Relaxed crystal structures

Ce3ZrO8 (P4/mmm), relaxed in r2SCAN:
{"group": "P4/mmm", "cell": {"a": 3.778, "c": 10.739}, "sites": [["Ce", "1a", 0, 0, 0], ["Ce", "2h", 0.5, 0.5, 0.2558], ["Zr", "1b", 0, 0, 0.5], ["O", "4i", 0, 0.5, 0.128], ["O", "4i", 0, 0.5, 0.3842]]}

Mn3SiO8 (Cmmm), relaxed in r2SCAN:
{"group": "Cmmm", "cell": {"a": 6.149, "b": 6.125, "c": 5.625}, "sites": [["Si", "2a", 0, 0, 0], ["Mn", "2d", 0, 0, 0.5], ["Mn", "4l", 0, 0.5, 0.2451], ["O", "4g", 0.2953, 0, 0], ["O", "4h", 0.306, 0, 0.5], ["O", "8n", 0, 0.1896, 0.2365]]}

V3MoO8 (Cmmm), relaxed in r2SCAN:
{"group": "Cmmm", "cell": {"a": 6.468, "b": 6.536, "c": 5.771}, "sites": [["Mo", "2a", 0, 0, 0], ["V", "2d", 0, 0, 0.5], ["V", "4l", 0, 0.5, 0.2619], ["O", "4g", 0.3013, 0, 0], ["O", "4h", 0.2964, 0, 0.5], ["O", "8n", 0, 0.2022, 0.248]]}

WMo3O8 (P1), relaxed in r2SCAN:
{"group": "P1", "cell": {"a": 5.572, "b": 4.88, "c": 5.646, "alpha": 89.87, "beta": 120.74, "gamma": 90.07}, "sites": [["W", "1a", 0.2316, 0.9916, 0.0164], ["Mo", "1a", 0.768, 0.0085, 0.9822], ["Mo", "1a", 0.7738, 0.4931, 0.4846], ["Mo", "1a", 0.2285, 0.507, 0.5146], ["O", "1a", 0.1159, 0.2178, 0.2323], ["O", "1a", 0.8929, 0.7819, 0.7664], ["O", "1a", 0.8885, 0.7179, 0.2638], ["O", "1a", 0.1148, 0.2786, 0.7362], ["O", "1a", 0.391, 0.7026, 0.2953], ["O", "1a", 0.61, 0.3045, 0.7008], ["O", "1a", 0.6061, 0.1954, 0.2001], ["O", "1a", 0.3872, 0.8033, 0.7994]]}

Mo3SiO8 (P3m1), relaxed in r2SCAN:
{"group": "P3m1", "cell": {"a": 5.568, "c": 4.389}, "sites": [["Si", "1a", 0, 0, 0.495], ["Mo", "3d", 0.483, 0.517, 0.0134], ["O", "1b", "1/3", "2/3", 0.3223], ["O", "1c", "2/3", "1/3", 0.7983], ["O", "3d", 0.1525, 0.8475, 0.7428], ["O", "3d", 0.8451, 0.1549, 0.2656]]}

TiW3O8 (P1), relaxed in r2SCAN:
{"group": "P1", "cell": {"a": 5.665, "b": 4.819, "c": 5.612, "alpha": 90.5, "beta": 120.89, "gamma": 90.11}, "sites": [["Ti", "1a", 0.242, 0.995, 0.01], ["W", "1a", 0.765, 0.0259, 0.9691], ["W", "1a", 0.7804, 0.5051, 0.4751], ["W", "1a", 0.234, 0.5224, 0.4997], ["O", "1a", 0.1161, 0.2367, 0.2046], ["O", "1a", 0.8844, 0.7994, 0.7554], ["O", "1a", 0.8935, 0.7421, 0.2556], ["O", "1a", 0.1172, 0.2899, 0.7097], ["O", "1a", 0.4044, 0.705, 0.2904], ["O", "1a", 0.6099, 0.3141, 0.6853], ["O", "1a", 0.6108, 0.2183, 0.185], ["O", "1a", 0.4052, 0.8132, 0.7817]]}

WMo3O8 (P1), relaxed in r2SCAN:
{"group": "P1", "cell": {"a": 4.784, "b": 5.647, "c": 4.879, "alpha": 84.44, "beta": 89.75, "gamma": 89.88}, "sites": [["W", "1a", 0, 0.12, 0.272], ["Mo", "1a", -0.0258, 0.8794, 0.7271], ["Mo", "1a", 0.4778, 0.6197, 0.2733], ["Mo", "1a", 0.497, 0.3831, 0.726], ["O", "1a", 0.2665, 0.3678, 0.0975], ["O", "1a", 0.2513, 0.1387, 0.5896], ["O", "1a", 0.7556, 0.3616, 0.3999], ["O", "1a", 0.7763, 0.1368, 0.9083], ["O", "1a", 0.7016, 0.6341, 0.9018], ["O", "1a", 0.7231, 0.8646, 0.4007], ["O", "1a", 0.222, 0.6389, 0.5965], ["O", "1a", 0.2033, 0.8736, 0.1001]]}
